Relaxed structures from a DFT study of Zn on Mo's site at the 1/2⟨111⟩ screw dislocation in Mo (Im-3m)

They can include metastable forms and reference structures, such as a clean host or a free molecule. Learned potentials proposed many of the starting structures, and made any amorphous part.

The defect in the dipole's cell (Mo692Zn), relaxed in PBEsol with the first 510 atoms held:
693
Lattice="26.8772 -24.396 1.3538 26.8772 24.396 -1.3538 0 0 8.1315" pbc="T T T"
Mo 27.551 21.079 -1.038
Mo 37.763 12.198 -0.619
Mo 18.612 9.994 -0.378
Mo 33.944 9.976 -0.445
Mo 33.944 14.419 -0.445
Mo 18.619 5.584 -0.28
Mo 22.465 7.778 -0.258
Mo 30.125 7.75 -0.296
Mo 26.304 9.98 -0.275
Mo 22.466 12.197 -0.3
Mo 30.128 12.197 -0.337
Mo 26.304 14.414 -0.275
Mo 22.464 16.616 -0.258
Mo 30.125 16.645 -0.294
Mo 30.104 3.303 -0.164
Mo 26.291 5.543 -0.197
Mo 26.291 18.851 -0.195
Mo 30.104 21.093 -0.162
Mo 18.591 1.157 -0.052
Mo 9.552 3.385 -0.087
Mo 22.445 3.35 -0.132
Mo 26.25 1.105 -0.048
Mo 26.25 23.29 -0.046
Mo 9.573 7.785 0.066
Mo 18.54 -3.298 0.217
Mo 14.756 -1.093 0.219
Mo 40.31 7.77 0.152
Mo 13.46 5.582 0.335
Mo 13.452 9.99 0.295
Mo 36.489 9.981 0.348
Mo 36.489 14.414 0.348
Mo 4.481 -1.073 0.375
Mo 50.574 -1.123 0.409
Mo 14.707 -5.544 0.492
Mo 8.275 1.167 0.533
Mo 17.328 7.789 0.514
Mo 32.672 7.75 0.537
Mo 32.672 12.197 0.495
Mo 32.671 16.646 0.538
Mo 4.43 3.369 0.609
Mo 21.183 9.991 0.593
Mo 28.854 9.975 0.601
Mo 25.027 12.197 0.622
Mo 21.183 14.403 0.593
Mo 28.854 14.42 0.602
Mo 10.887 -7.77 0.749
Mo 13.476 1.164 0.683
Mo 17.332 3.379 0.684
Mo 28.844 5.531 0.683
Mo 46.68 5.524 0.719
Mo 21.181 5.573 0.682
Mo 25.023 7.767 0.661
Mo 25.022 16.627 0.661
Mo 28.843 18.864 0.685
Mo 10.882 -3.336 0.824
Mo 28.804 1.088 0.845
Mo 24.998 3.333 0.777
Mo 8.274 5.585 0.841
Mo 24.997 21.062 0.779
Mo 24.946 -1.106 0.948
Mo 21.143 1.14 0.86
Mo 42.856 7.758 0.922
Mo 7.066 -5.528 0.996
Mo 17.288 -1.068 1.019
Mo 24.905 -18.852 1.096
Mo 24.905 -5.544 1.097
Mo 21.092 -3.304 1.065
Mo 12.16 3.405 1.129
Mo 12.16 7.783 1.13
Mo 39.037 9.986 1.128
Mo 32.578 -18.811 1.182
Mo 21.071 -16.646 1.194
Mo 28.732 -16.617 1.158
Mo 24.893 -14.415 1.175
Mo 21.069 -12.198 1.237
Mo 28.731 -12.198 1.2
Mo 24.893 -9.98 1.175
Mo 21.071 -7.75 1.196
Mo 28.732 -7.779 1.159
Mo 7.031 -1.067 1.238
Mo 17.253 -14.42 1.345
Mo 32.585 -14.402 1.279
Mo 17.252 -9.977 1.346
Mo 17.254 -5.528 1.26
Mo 35.217 7.758 1.334
Mo 16.033 9.992 1.327
Mo 35.216 12.198 1.302
Mo 35.217 16.638 1.335
Mo 13.438 -3.337 1.432
Mo 3.176 1.141 1.397
Mo 49.269 1.088 1.41
Mo 16.046 5.584 1.418
Mo 31.4 9.973 1.448
Mo 31.4 14.422 1.449
Mo 13.434 -12.198 1.52
Mo 13.433 -7.771 1.506
Mo 31.394 5.524 1.536
Mo 19.9 7.787 1.502
Mo 23.747 9.985 1.53
Mo 19.897 12.197 1.456
Mo 27.58 12.197 1.513
Mo 23.747 14.409 1.53
Mo 31.394 18.871 1.538
Mo 10.846 1.166 1.581
Mo 6.988 3.379 1.576
Mo 19.891 3.368 1.649
Mo 23.737 5.558 1.61
Mo 27.576 7.757 1.552
Mo 27.576 16.637 1.553
Mo 23.736 18.836 1.611
Mo 16.045 1.166 1.726
Mo 27.551 3.316 1.671
Mo 27.551 21.079 1.672
Mo 27.5 -23.273 1.845
Mo 9.613 -5.544 1.763
Mo 27.5 -1.123 1.845
Mo 23.697 1.122 1.766
Mo 23.645 -21.079 1.938
Mo 23.645 -3.317 1.94
Mo 19.838 -1.074 1.882
Mo 10.861 5.582 1.923
Mo 41.585 9.981 1.909
Mo 27.46 -18.837 2
Mo 27.46 -5.559 2.001
Mo 5.78 -3.297 2.04
Mo 9.564 -1.092 2.039
Mo 23.621 -16.638 2.058
Mo 31.297 -16.608 2.109
Mo 27.449 -14.409 2.081
Mo 23.616 -12.198 2.098
Mo 27.449 -9.986 2.081
Mo 23.62 -7.758 2.059
Mo 19.802 -5.525 2.075
Mo 15.989 -3.308 2.129
Mo 37.763 7.77 2.105
Mo 37.763 12.198 2.091
Mo 19.796 -14.423 2.162
Mo 31.3 -12.198 2.155
Mo 19.796 -9.974 2.163
Mo 1.927 -1.089 2.201
Mo 14.747 7.785 2.193
Mo 35.164 -14.403 2.285
Mo 15.981 -12.198 2.309
Mo 15.98 -7.759 2.277
Mo 51.823 1.105 2.303
Mo 5.729 1.157 2.31
Mo 14.768 3.384 2.347
Mo 18.612 9.994 2.332
Mo 33.944 9.976 2.265
Mo 33.944 14.419 2.266
Mo 47.969 3.303 2.419
Mo 18.619 5.584 2.431
Mo 30.125 7.75 2.415
Mo 26.304 9.98 2.436
Mo 22.466 12.197 2.411
Mo 30.128 12.197 2.373
Mo 26.304 14.414 2.436
Mo 30.125 16.645 2.417
Mo 12.16 -9.986 2.483
Mo 12.16 -5.555 2.483
Mo 12.159 -1.109 2.486
Mo 30.104 3.303 2.546
Mo 26.291 5.543 2.514
Mo 22.465 7.778 2.452
Mo 22.464 16.616 2.452
Mo 26.291 18.851 2.515
Mo 30.104 21.093 2.549
Mo 9.552 3.385 2.624
Mo 22.445 3.35 2.579
Mo 26.25 1.105 2.663
Mo 18.591 1.157 2.659
Mo 26.25 23.29 2.665
Mo 26.199 -21.062 2.832
Mo 8.331 -3.307 2.838
Mo 26.198 -3.333 2.834
Mo 22.392 -1.089 2.766
Mo 9.573 7.785 2.777
Mo 22.353 -18.865 2.926
Mo 30.016 -18.822 2.929
Mo 26.174 -16.628 2.949
Mo 26.174 -7.768 2.95
Mo 22.352 -5.531 2.928
Mo 18.54 -3.298 2.928
Mo 14.756 -1.093 2.93
Mo 40.31 7.77 2.862
Mo 22.342 -14.42 3.009
Mo 30.013 -14.404 3.018
Mo 26.17 -12.198 2.989
Mo 22.342 -9.975 3.01
Mo 30.013 -9.992 3.018
Mo 13.46 5.582 3.046
Mo 13.452 9.99 3.005
Mo 18.525 -16.647 3.072
Mo 33.869 -16.606 3.099
Mo 18.525 -12.198 3.116
Mo 18.525 -7.75 3.074
Mo 4.481 -1.073 3.086
Mo 50.574 -1.123 3.12
Mo 36.489 9.981 3.058
Mo 36.489 14.414 3.059
Mo 14.707 -5.544 3.203
Mo 8.275 1.167 3.243
Mo 17.328 7.789 3.224
Mo 32.672 7.75 3.247
Mo 32.672 12.197 3.205
Mo 32.671 16.646 3.249
Mo 37.745 -14.406 3.317
Mo 14.708 -9.982 3.263
Mo 4.43 3.369 3.32
Mo 21.183 9.991 3.303
Mo 28.854 9.975 3.312
Mo 25.027 12.197 3.332
Mo 21.183 14.403 3.303
Mo 28.854 14.42 3.313
Mo 13.476 1.164 3.394
Mo 17.332 3.379 3.394
Mo 28.844 5.531 3.393
Mo 46.68 5.524 3.429
Mo 21.181 5.573 3.393
Mo 25.023 7.767 3.371
Mo 25.022 16.627 3.372
Mo 28.844 18.864 3.396
Mo 10.887 -7.77 3.459
Mo 10.882 -3.336 3.535
Mo 24.998 3.333 3.488
Mo 24.997 21.062 3.489
Mo 21.143 1.14 3.571
Mo 28.804 1.088 3.556
Mo 8.274 5.585 3.552
Mo 42.856 7.758 3.633
Mo 28.753 -21.045 3.743
Mo 7.066 -5.528 3.707
Mo 17.288 -1.068 3.73
Mo 24.946 -1.106 3.658
Mo 24.905 -18.852 3.806
Mo 24.905 -5.544 3.808
Mo 21.092 -3.304 3.775
Mo 12.16 3.405 3.839
Mo 12.16 7.783 3.84
Mo 39.037 9.986 3.839
Mo 32.578 -18.811 3.893
Mo 21.071 -16.646 3.905
Mo 28.732 -16.617 3.869
Mo 24.893 -14.415 3.885
Mo 21.069 -12.198 3.948
Mo 28.731 -12.198 3.911
Mo 24.893 -9.98 3.886
Mo 21.071 -7.75 3.906
Mo 28.732 -7.779 3.869
Mo 7.031 -1.067 3.949
Mo 32.585 -14.402 3.989
Mo 17.254 -5.528 3.97
Mo 35.217 7.758 4.045
Mo 16.033 9.992 4.037
Mo 35.216 12.198 4.013
Mo 35.217 16.638 4.045
Mo 17.253 -14.42 4.055
Mo 17.253 -9.977 4.056
Mo 13.438 -3.337 4.143
Mo 3.176 1.141 4.108
Mo 49.269 1.088 4.12
Mo 16.046 5.584 4.129
Mo 13.434 -12.198 4.23
Mo 13.433 -7.771 4.217
Mo 31.394 5.524 4.246
Mo 19.9 7.787 4.213
Mo 23.747 9.985 4.24
Mo 31.4 9.973 4.158
Mo 19.897 12.197 4.166
Mo 27.58 12.197 4.223
Mo 23.747 14.409 4.24
Mo 31.4 14.422 4.159
Mo 31.394 18.871 4.248
Mo 10.846 1.166 4.292
Mo 6.988 3.379 4.286
Mo 23.737 5.558 4.321
Mo 27.576 7.757 4.262
Mo 27.576 16.637 4.264
Mo 23.736 18.836 4.321
Mo 16.045 1.166 4.437
Mo 27.551 3.316 4.381
Mo 19.891 3.368 4.359
Mo 27.551 21.079 4.383
Mo 9.613 -5.544 4.473
Mo 23.697 1.122 4.476
Mo 27.5 -23.273 4.556
Mo 23.645 -21.079 4.649
Mo 19.838 -1.074 4.593
Mo 27.5 -1.123 4.556
Mo 10.861 5.582 4.634
Mo 41.585 9.981 4.619
Mo 27.46 -18.837 4.71
Mo 27.46 -5.559 4.711
Mo 23.645 -3.317 4.651
Mo 9.564 -1.092 4.749
Mo 23.621 -16.638 4.768
Mo 31.297 -16.608 4.82
Mo 27.449 -14.409 4.792
Mo 23.616 -12.198 4.809
Mo 27.449 -9.986 4.792
Mo 23.62 -7.758 4.77
Mo 19.802 -5.525 4.785
Mo 5.78 -3.298 4.751
Mo 15.989 -3.308 4.839
Mo 37.763 7.77 4.815
Mo 37.763 12.198 4.802
Mo 19.796 -14.423 4.873
Mo 31.3 -12.198 4.865
Mo 19.796 -9.974 4.874
Mo 1.927 -1.089 4.911
Mo 14.747 7.785 4.903
Mo 35.164 -14.403 4.996
Mo 15.981 -12.198 5.019
Mo 15.98 -7.759 4.987
Mo 51.823 1.105 5.013
Mo 5.729 1.157 5.021
Mo 18.612 9.994 5.043
Mo 33.944 9.976 4.976
Mo 33.944 14.419 4.976
Mo 47.969 3.303 5.129
Mo 14.768 3.384 5.058
Mo 18.619 5.584 5.141
Mo 30.125 7.75 5.125
Mo 26.304 9.98 5.146
Mo 22.466 12.197 5.121
Mo 30.128 12.197 5.084
Mo 26.304 14.414 5.146
Mo 30.125 16.645 5.127
Mo 12.16 -9.986 5.193
Mo 12.16 -5.555 5.193
Mo 12.159 -1.109 5.196
Mo 26.291 5.543 5.224
Mo 22.465 7.778 5.163
Mo 22.464 16.616 5.163
Mo 26.291 18.851 5.226
Mo 30.104 3.303 5.257
Mo 9.552 3.385 5.334
Mo 22.445 3.35 5.289
Mo 30.104 21.093 5.259
Mo 26.25 1.105 5.373
Mo 18.591 1.157 5.369
Mo 26.25 23.29 5.375
Mo 26.199 -21.062 5.543
Mo 8.331 -3.307 5.549
Mo 26.198 -3.333 5.544
Mo 22.392 -1.089 5.476
Mo 9.573 7.785 5.487
Mo 22.353 -18.865 5.636
Mo 30.016 -18.822 5.64
Mo 22.352 -5.531 5.639
Mo 18.54 -3.298 5.638
Mo 14.756 -1.093 5.64
Mo 40.31 7.77 5.573
Mo 26.174 -16.628 5.66
Mo 22.342 -14.42 5.719
Mo 30.013 -14.404 5.729
Mo 26.17 -12.198 5.7
Mo 22.342 -9.975 5.72
Mo 30.013 -9.992 5.729
Mo 26.174 -7.768 5.661
Mo 13.452 9.99 5.716
Mo 18.525 -16.647 5.783
Mo 33.869 -16.606 5.809
Mo 18.525 -12.198 5.827
Mo 18.525 -7.75 5.785
Mo 4.481 -1.073 5.796
Mo 50.574 -1.123 5.83
Mo 13.46 5.582 5.756
Mo 36.489 9.981 5.769
Mo 36.489 14.414 5.769
Mo 14.707 -5.544 5.913
Mo 17.328 7.789 5.935
Mo 32.672 12.197 5.916
Mo 37.745 -14.406 6.027
Mo 14.708 -9.982 5.973
Mo 8.275 1.167 5.954
Mo 4.43 3.369 6.03
Mo 32.672 7.75 5.958
Mo 21.183 9.991 6.014
Mo 28.854 9.975 6.022
Mo 25.027 12.197 6.043
Mo 21.183 14.403 6.014
Mo 28.854 14.42 6.024
Mo 32.671 16.646 5.96
Mo 13.476 1.164 6.105
Mo 17.332 3.379 6.105
Mo 28.844 5.531 6.104
Mo 46.68 5.524 6.14
Mo 21.181 5.573 6.103
Mo 25.023 7.767 6.082
Mo 25.022 16.627 6.083
Mo 28.844 18.864 6.107
Mo 10.887 -7.77 6.17
Mo 10.882 -3.336 6.245
Mo 24.998 3.333 6.198
Mo 24.997 21.062 6.2
Mo 21.143 1.14 6.281
Mo 28.804 1.088 6.266
Mo 8.274 5.585 6.262
Mo 42.856 7.758 6.343
Mo 7.066 -5.528 6.417
Mo 17.288 -1.068 6.44
Mo 24.946 -1.106 6.369
Mo 28.753 -21.045 6.454
Mo 24.905 -18.852 6.517
Mo 24.905 -5.544 6.518
Mo 21.092 -3.304 6.486
Mo 39.037 9.986 6.549
Mo 32.578 -18.811 6.603
Mo 21.071 -16.646 6.615
Mo 28.732 -16.617 6.579
Mo 24.893 -14.415 6.596
Mo 28.731 -12.198 6.621
Mo 24.893 -9.98 6.596
Mo 21.071 -7.75 6.617
Mo 28.732 -7.779 6.58
Mo 12.16 3.405 6.55
Mo 12.16 7.783 6.551
Mo 32.585 -14.402 6.7
Mo 21.069 -12.198 6.658
Mo 17.254 -5.528 6.681
Mo 7.031 -1.067 6.659
Mo 16.033 9.992 6.748
Mo 35.216 12.198 6.724
Mo 17.253 -14.42 6.766
Mo 17.253 -9.977 6.767
Mo 3.176 1.141 6.819
Mo 49.269 1.088 6.83
Mo 16.046 5.584 6.839
Mo 35.217 7.758 6.756
Mo 35.217 16.638 6.756
Mo 13.434 -12.198 6.941
Mo 13.433 -7.771 6.927
Mo 13.438 -3.337 6.854
Mo 19.9 7.787 6.924
Mo 31.4 9.973 6.869
Mo 19.897 12.197 6.877
Mo 27.58 12.197 6.934
Mo 31.4 14.422 6.87
Mo 10.846 1.166 7.003
Mo 6.988 3.379 6.997
Mo 31.394 5.524 6.957
Mo 23.737 5.558 7.032
Mo 27.576 7.757 6.973
Mo 23.747 9.985 6.951
Mo 23.747 14.409 6.951
Mo 27.576 16.637 6.974
Mo 23.736 18.836 7.032
Mo 31.394 18.871 6.959
Mo 16.045 1.166 7.148
Mo 27.551 3.316 7.092
Mo 19.891 3.368 7.07
Mo 9.613 -5.544 7.184
Mo 23.697 1.122 7.187
Mo 27.5 -23.273 7.266
Mo 19.838 -1.074 7.304
Mo 27.5 -1.123 7.266
Mo 10.861 5.582 7.345
Mo 41.585 9.981 7.329
Mo 23.645 -21.079 7.359
Mo 27.46 -18.837 7.421
Mo 27.46 -5.559 7.421
Mo 23.645 -3.317 7.361
Mo 23.621 -16.638 7.479
Mo 31.297 -16.608 7.53
Mo 27.449 -14.409 7.502
Mo 23.616 -12.198 7.519
Mo 27.449 -9.986 7.502
Mo 23.62 -7.758 7.48
Mo 19.802 -5.525 7.496
Mo 5.78 -3.297 7.462
Mo 15.989 -3.308 7.55
Mo 9.564 -1.092 7.46
Mo 37.763 7.77 7.526
Mo 19.796 -14.423 7.583
Mo 31.3 -12.198 7.575
Mo 19.796 -9.974 7.584
Mo 1.927 -1.089 7.622
Mo 14.747 7.785 7.614
Mo 35.164 -14.403 7.705
Mo 15.981 -12.198 7.729
Mo 15.98 -7.759 7.698
Mo 51.823 1.105 7.724
Mo 5.729 1.157 7.732
Mo 47.969 3.303 7.84
Mo 14.768 3.384 7.769
Mo 12.16 -9.986 7.904
Mo 12.16 -5.555 7.904
Mo 12.159 -1.109 7.907
Mo 22.392 -1.089 8.187
Mo 26.199 -21.062 8.253
Mo 22.353 -18.865 8.346
Mo 22.352 -5.531 8.349
Mo 8.33 -3.307 8.26
Mo 26.198 -3.333 8.254
Mo 30.016 -18.822 8.35
Mo 26.174 -16.628 8.37
Mo 22.342 -14.42 8.429
Mo 30.013 -14.404 8.439
Mo 26.17 -12.198 8.41
Mo 22.342 -9.975 8.43
Mo 30.013 -9.992 8.439
Mo 26.174 -7.768 8.371
Mo 18.525 -16.647 8.493
Mo 33.869 -16.606 8.519
Mo 18.525 -12.198 8.537
Mo 18.525 -7.75 8.495
Mo 37.745 -14.406 8.737
Mo 14.708 -9.982 8.684
Mo 28.753 -21.045 9.164
Mo 14.742 12.197 -0.549
Mo 18.612 14.402 -0.376
Mo 44.131 5.527 -0.093
Mo 37.764 -1.171 0.129
Mo 40.312 3.337 0.08
Mo 33.878 -3.382 0.204
Mo 46.758 -3.369 0.302
Mo 42.911 -1.16 0.394
Mo 36.49 5.545 0.405
Mo 46.711 1.072 0.531
Mo 17.321 12.198 0.468
Mo 37.744 -9.993 0.604
Mo 37.739 -5.64 0.576
Mo 36.449 1.088 0.666
Mo 32.657 3.297 0.679
Mo 21.178 18.823 0.686
Mo 41.627 -7.792 0.843
Mo 42.866 3.308 0.777
Mo 32.615 -1.16 0.938
Mo 41.651 -3.372 1.026
Mo 28.756 -3.35 1.028
Mo 45.489 -5.583 1.08
Mo 39.028 1.117 1.131
Mo 39.036 5.556 1.128
Mo 32.584 -5.583 1.171
Mo 36.513 -3.391 1.202
Mo 49.32 -3.35 1.225
Mo 32.583 -9.994 1.276
Mo 45.46 -1.159 1.314
Mo 16.035 14.402 1.329
Mo 36.454 -12.2 1.449
Mo 36.446 -7.794 1.416
Mo 35.207 3.307 1.475
Mo 19.898 16.61 1.506
Mo 41.626 1.101 1.587
Mo 45.417 3.296 1.575
Mo 40.331 -9.994 1.651
Mo 40.332 -5.567 1.68
Mo 31.363 1.071 1.722
Mo 44.202 -7.789 1.872
Mo 35.171 -1.173 1.856
Mo 41.584 5.545 1.851
Mo 31.314 -3.369 1.952
Mo 31.299 -7.786 2.106
Mo 44.199 -3.379 2.053
Mo 40.377 -1.128 2.131
Mo 35.157 -5.58 2.179
Mo 48.017 -1.142 2.22
Mo 37.757 3.339 2.174
Mo 14.742 12.195 2.16
Mo 35.16 -9.996 2.284
Mo 33.943 5.527 2.349
Mo 18.614 14.401 2.332
Mo 44.162 1.069 2.386
Mo 39.037 -12.198 2.483
Mo 39.044 -7.788 2.485
Mo 39.064 -3.396 2.503
Mo 33.915 1.065 2.576
Mo 44.131 5.527 2.617
Mo 30.058 -1.141 2.744
Mo 42.922 -5.585 2.788
Mo 37.73 -1.149 2.847
Mo 40.316 3.341 2.792
Mo 30.018 -5.573 2.923
Mo 33.891 -3.378 2.897
Mo 46.761 -3.368 3.015
Mo 33.875 -12.197 3.142
Mo 33.87 -7.789 3.089
Mo 42.921 -1.159 3.112
Mo 36.489 5.545 3.115
Mo 46.713 1.071 3.242
Mo 17.321 12.198 3.179
Mo 37.742 -9.99 3.313
Mo 37.742 -5.58 3.268
Mo 36.447 1.091 3.375
Mo 32.656 3.296 3.39
Mo 21.178 18.822 3.398
Mo 41.619 -7.776 3.546
Mo 42.866 3.309 3.49
Mo 32.614 -1.16 3.648
Mo 41.644 -3.378 3.734
Mo 28.755 -3.35 3.739
Mo 45.489 -5.58 3.791
Mo 39.037 1.122 3.837
Mo 39.036 5.555 3.839
Mo 32.585 -5.579 3.882
Mo 36.43 -3.378 3.938
Mo 49.318 -3.351 3.936
Mo 32.582 -9.995 3.988
Mo 45.459 -1.161 4.026
Mo 16.036 14.4 4.037
Mo 36.455 -7.776 4.127
Mo 36.455 -12.2 4.161
Mo 35.208 3.309 4.186
Mo 19.898 16.609 4.215
Mo 41.627 1.09 4.299
Mo 45.417 3.296 4.285
Mo 40.331 -9.99 4.361
Mo 40.331 -5.58 4.405
Mo 31.361 1.071 4.432
Mo 44.203 -7.789 4.584
Mo 35.153 -1.158 4.561
Mo 41.584 5.545 4.562
Mo 31.312 -3.367 4.66
Mo 31.298 -7.785 4.815
Mo 44.182 -3.378 4.777
Mo 40.343 -1.151 4.824
Mo 35.15 -5.584 4.884
Mo 48.016 -1.141 4.931
Mo 37.758 3.341 4.883
Mo 14.742 12.196 4.872
Mo 35.161 -9.994 4.991
Mo 18.613 14.401 5.045
Mo 44.159 1.065 5.098
Mo 33.943 5.527 5.059
Mo 39.037 -12.198 5.192
Mo 39.03 -7.788 5.187
Mo 39.01 -3.397 5.17
Mo 33.911 1.069 5.289
Mo 44.131 5.527 5.327
Mo 42.916 -5.581 5.494
Mo 30.057 -1.141 5.455
Mo 37.696 -1.126 5.54
Mo 40.317 3.338 5.503
Mo 30.018 -5.572 5.634
Mo 33.874 -3.378 5.62
Mo 46.759 -3.369 5.722
Mo 33.871 -7.788 5.801
Mo 42.903 -1.174 5.817
Mo 36.49 5.545 5.827
Mo 33.875 -12.197 5.853
Mo 17.323 12.196 5.89
Mo 37.743 -9.993 6.023
Mo 37.742 -5.567 5.993
Mo 46.711 1.07 5.953
Mo 36.448 1.102 6.087
Mo 32.657 3.297 6.1
Mo 21.178 18.823 6.108
Mo 42.866 3.307 6.201
Mo 41.628 -7.794 6.257
Mo 28.753 -3.349 6.449
Mo 32.614 -1.159 6.36
Mo 45.489 -5.584 6.503
Mo 41.56 -3.392 6.47
Mo 39.046 1.117 6.544
Mo 39.037 5.556 6.549
Mo 32.584 -5.583 6.593
Mo 36.423 -3.373 6.645
Mo 49.317 -3.35 6.647
Mo 32.585 -9.993 6.697
Mo 45.459 -1.16 6.736
Mo 16.034 14.404 6.749
Mo 36.447 -7.791 6.83
Mo 36.455 -12.199 6.87
Mo 35.207 3.308 6.899
Mo 19.898 16.609 6.926
Mo 41.626 1.086 7.007
Mo 45.417 3.297 6.996
Mo 40.33 -9.993 7.069
Mo 40.334 -5.64 7.096
Mo 31.363 1.072 7.144
Mo 44.202 -7.788 7.292
Mo 35.164 -1.159 7.28
Mo 41.584 5.544 7.272
Mo 31.315 -3.368 7.372
Mo 31.298 -7.786 7.526
Mo 44.196 -3.382 7.469
Mo 40.309 -1.171 7.542
Mo 35.154 -5.585 7.599
Mo 48.016 -1.142 7.641
Mo 37.761 3.338 7.596
Mo 35.163 -9.992 7.703
Mo 44.158 1.064 7.805
Mo 33.942 5.527 7.77
Mo 39.037 -12.2 7.903
Mo 39.037 -7.809 7.902
Zn 39.036 -3.493 7.903
Mo 33.916 1.064 8.001
Mo 42.919 -5.586 8.205
Mo 30.059 -1.141 8.166
Mo 30.018 -5.573 8.345
Mo 33.872 -7.788 8.513
Mo 33.874 -12.2 8.563
